Relaxed structures: Fm-3m Pb(110) on I41/amd ZrSiO4(110)

7 cells of Pb(110) on 4 of ZrSiO4(110), with [1-1-4] along [1-13]; the film is strained by −3.5% and −4.8% in the plane and +6.5% along its normal. The learned potential PET-MAD placed the film on the substrate, for up to three pairs of terminations. DFT then relaxed up to 6 Å on each side of the interface, with the rest of the substrate held and the rest of the film rigid, and the same atoms of each slab alone.

The interface (O128Pb49Si32Zr32), relaxed in r2SCAN+rVV10:
241
Lattice="0.9175 10.0844 0 -11.0969 0 0 0 0 44.8" pbc="T T F"
O -6.497 3.938 6.549
O -0.949 3.938 6.549
O -8.813 8.98 6.549
O -3.264 8.98 6.549
O -6.901 1.093 6.564
O -1.353 1.093 6.564
O -9.217 6.136 6.564
O -3.668 6.136 6.564
Si -6.706 2.52 7.352
Si -1.157 2.52 7.352
Si -9.021 7.562 7.352
Si -3.473 7.562 7.352
Zr -5.092 5.04 7.595
Zr 0.456 5.04 7.595
Zr -7.408 10.082 7.595
Zr -1.859 10.082 7.595
O -8.059 2.237 8.294
O -2.511 2.237 8.294
O -5.364 2.816 8.309
O 0.185 2.816 8.309
O -10.375 7.279 8.294
O -4.826 7.279 8.294
O -7.679 7.858 8.309
O -2.131 7.858 8.309
O -9.776 0.418 8.995
O -4.227 0.418 8.995
O -9.194 4.628 9.004
O -3.645 4.628 9.004
O -6.543 5.46 8.995
O -0.994 5.46 8.995
O -5.961 9.671 9.004
O -0.412 9.671 9.004
Zr -9.481 2.522 9.824
Zr -3.932 2.522 9.824
Zr -6.248 7.564 9.824
Zr -0.699 7.564 9.824
Si -5.55 0.001 9.851
Si -0.001 0.001 9.851
Si -7.865 5.043 9.851
Si -2.317 5.043 9.851
O -5.684 1.362 10.711
O -0.136 1.362 10.711
O -7.724 3.679 10.706
O -2.176 3.679 10.706
O -8 6.404 10.711
O -2.451 6.404 10.711
O -10.04 8.722 10.706
O -4.492 8.722 10.706
O -8.461 1.364 11.304
O -2.912 1.364 11.304
O -10.499 3.677 11.306
O -4.95 3.677 11.306
O -5.228 6.407 11.304
O 0.321 6.407 11.304
O -7.266 8.719 11.306
O -1.717 8.719 11.306
Si -8.323 0 12.172
Si -2.774 0 12.172
Zr -6.706 2.521 12.172
Zr -1.158 2.521 12.172
Si -5.09 5.042 12.172
Si 0.459 5.042 12.172
Zr -9.022 7.563 12.172
Zr -3.473 7.563 12.172
O -7.018 0.438 13.033
O -1.47 0.438 13.033
O -6.394 4.604 13.033
O -0.846 4.604 13.033
O -9.334 5.481 13.033
O -3.785 5.481 13.033
O -8.709 9.646 13.033
O -3.161 9.646 13.033
O -10.785 2.083 13.646
O -5.236 2.083 13.646
O -8.176 2.959 13.646
O -2.628 2.959 13.646
O -7.552 7.125 13.646
O -2.003 7.125 13.646
O -4.943 8.002 13.646
O 0.605 8.002 13.646
Zr -5.548 0 14.507
Zr 0 0 14.507
Si -9.48 2.521 14.507
Si -3.932 2.521 14.507
Zr -7.864 5.042 14.507
Zr -2.316 5.042 14.507
Si -6.247 7.563 14.507
Si -0.699 7.563 14.507
O -9.335 1.153 15.368
O -3.786 1.153 15.368
O -9.626 3.889 15.368
O -4.078 3.889 15.368
O -6.101 6.195 15.368
O -0.553 6.195 15.368
O -6.393 8.932 15.368
O -0.845 8.932 15.368
O -6.56 1.153 15.981
O -1.012 1.153 15.981
O -6.852 3.889 15.981
O -1.304 3.889 15.981
O -8.876 6.195 15.981
O -3.327 6.195 15.981
O -9.168 8.932 15.981
O -3.619 8.932 15.981
Zr -8.323 0 16.842
Zr -2.774 0 16.842
Si -6.706 2.521 16.842
Si -1.158 2.521 16.842
Zr -5.09 5.042 16.842
Zr 0.459 5.042 16.842
Si -9.022 7.563 16.842
Si -3.473 7.563 16.842
O -8.011 2.083 17.704
O -2.462 2.083 17.704
O -5.402 2.959 17.704
O 0.147 2.959 17.704
O -10.326 7.125 17.704
O -4.777 7.125 17.704
O -7.717 8.002 17.704
O -2.169 8.002 17.704
O -9.793 0.438 18.316
O -4.244 0.438 18.316
O -9.168 4.604 18.316
O -3.62 4.604 18.316
O -6.56 5.481 18.316
O -1.011 5.481 18.316
O -5.935 9.646 18.316
O -0.387 9.646 18.316
Si -5.548 0 19.178
Si 0 0 19.178
Zr -9.48 2.521 19.178
Zr -3.932 2.521 19.178
Si -7.864 5.042 19.178
Si -2.316 5.042 19.178
Zr -6.247 7.563 19.178
Zr -0.699 7.563 19.178
O -5.69 1.365 20.043
O -0.145 1.365 20.043
O -7.722 3.677 20.046
O -2.17 3.677 20.04
O -8.009 6.408 20.04
O -2.457 6.408 20.046
O -10.035 8.719 20.043
O -4.49 8.719 20.043
O -8.467 1.357 20.647
O -10.5 3.678 20.642
O 0.32 6.407 20.643
O -1.712 8.728 20.647
O -2.928 1.373 20.657
O -4.933 3.677 20.657
O -5.247 6.408 20.657
O -7.251 8.712 20.656
Si -2.788 0.004 21.509
Zr -6.696 2.509 21.527
Zr -1.163 2.53 21.511
Si -5.09 5.042 21.513
Si 0.458 5.042 21.496
Zr -9.016 7.555 21.51
Zr -3.483 7.575 21.527
Si -7.392 10.081 21.509
O -1.458 0.442 22.349
O -8.722 9.643 22.349
O -7.005 0.428 22.373
O -6.411 4.596 22.359
O -0.856 4.626 22.356
O -9.323 5.458 22.356
O -3.768 5.489 22.359
O -3.175 9.656 22.373
O -10.825 2.188 23.023
O -8.146 2.849 23.025
O -2.578 2.91 23.027
O -7.601 7.175 23.026
O -2.034 7.237 23.026
O 0.645 7.897 23.022
O -5.276 2.177 23.052
O -4.904 7.907 23.052
Zr 0 0 23.73
Zr -5.549 0 23.837
Zr -7.882 5.022 23.769
Zr -2.297 5.063 23.77
Si -3.92 2.544 23.942
Si -6.261 7.542 23.942
Si -9.484 2.513 23.95
Si -0.695 7.572 23.951
O -3.914 1.13 24.726
O -3.87 3.992 24.716
O -6.312 6.094 24.718
O -6.266 8.955 24.726
O -9.632 1.083 24.755
O -9.351 3.917 24.778
O -0.828 6.169 24.778
O -0.548 9.003 24.755
Pb -7.068 0.645 26.754
Pb -3.123 9.468 26.762
Pb -5.091 5.061 27.006
Pb -1.966 3.685 27.299
Pb -8.22 6.441 27.297
Pb -10.098 2.315 27.429
Pb -0.089 7.809 27.431
Pb -4.599 2.05 28.646
Pb -1.639 0.652 28.735
Pb -5.594 8.07 28.652
Pb -8.552 9.474 28.736
Pb -7.513 3.63 28.905
Pb -2.674 6.494 28.916
Pb 0.455 5.062 29.19
Pb -2.17 3.471 30.7
Pb -8.023 6.661 30.701
Pb -10.095 2.12 30.788
Pb -0.096 8.014 30.79
Pb -7.042 0.715 30.852
Pb -5.097 5.066 30.89
Pb -3.148 9.422 30.855
Pb -1.53 0.747 32.662
Pb -4.569 2.188 32.662
Pb -7.608 3.628 32.662
Pb 0.449 5.069 32.662
Pb -2.591 6.51 32.662
Pb -5.63 7.95 32.662
Pb -8.669 9.391 32.662
Pb -7.074 0.744 34.532
Pb -10.114 2.185 34.532
Pb -2.056 3.626 34.532
Pb -5.096 5.066 34.532
Pb -8.135 6.507 34.532
Pb -0.078 7.947 34.532
Pb -3.117 9.388 34.532
Pb -1.53 0.743 36.459
Pb -4.569 2.184 36.459
Pb -7.609 3.624 36.459
Pb 0.449 5.065 36.459
Pb -2.591 6.506 36.459
Pb -5.63 7.946 36.459
Pb -8.67 9.387 36.459
Pb -7.073 0.739 38.118
Pb -10.112 2.18 38.118
Pb -2.055 3.621 38.118
Pb -5.094 5.061 38.118
Pb -8.134 6.502 38.118
Pb -0.076 7.942 38.118
Pb -3.116 9.383 38.118

The strained slab of Fm-3m Pb(110) alone (Pb49), relaxed in r2SCAN+rVV10:
49
Lattice="0.9175 10.0844 0 -11.0969 0 0 0 0 24" pbc="T T F"
Pb -0.077 7.928 6.549
Pb -3.11 9.386 6.545
Pb -7.056 0.765 6.55
Pb -10.1 2.209 6.559
Pb -2.049 3.636 6.562
Pb -5.098 5.056 6.553
Pb -8.14 6.483 6.562
Pb -1.536 0.755 8.197
Pb -4.573 2.192 8.225
Pb -7.615 3.636 8.241
Pb 0.437 5.081 8.244
Pb -2.61 6.521 8.218
Pb -5.648 7.958 8.194
Pb -8.681 9.402 8.186
Pb -7.078 0.738 10.131
Pb -10.12 2.179 10.137
Pb -2.059 3.626 10.14
Pb -5.096 5.079 10.136
Pb -8.133 6.526 10.138
Pb -0.078 7.966 10.131
Pb -3.119 9.394 10.131
Pb -1.532 0.753 11.999
Pb -4.571 2.194 11.999
Pb -7.611 3.634 11.999
Pb 0.447 5.075 11.999
Pb -2.593 6.516 11.999
Pb -5.632 7.956 11.999
Pb -8.672 9.397 11.999
Pb -7.076 0.75 13.869
Pb -10.116 2.191 13.869
Pb -2.058 3.631 13.869
Pb -5.098 5.072 13.869
Pb -8.137 6.513 13.869
Pb -0.08 7.953 13.869
Pb -3.119 9.394 13.869
Pb -1.532 0.749 15.796
Pb -4.572 2.19 15.796
Pb -7.611 3.63 15.796
Pb 0.446 5.071 15.796
Pb -2.593 6.511 15.796
Pb -5.633 7.952 15.796
Pb -8.672 9.393 15.796
Pb -7.075 0.745 17.455
Pb -10.114 2.186 17.455
Pb -2.057 3.627 17.455
Pb -5.096 5.067 17.455
Pb -8.136 6.508 17.455
Pb -0.078 7.948 17.455
Pb -3.118 9.389 17.455
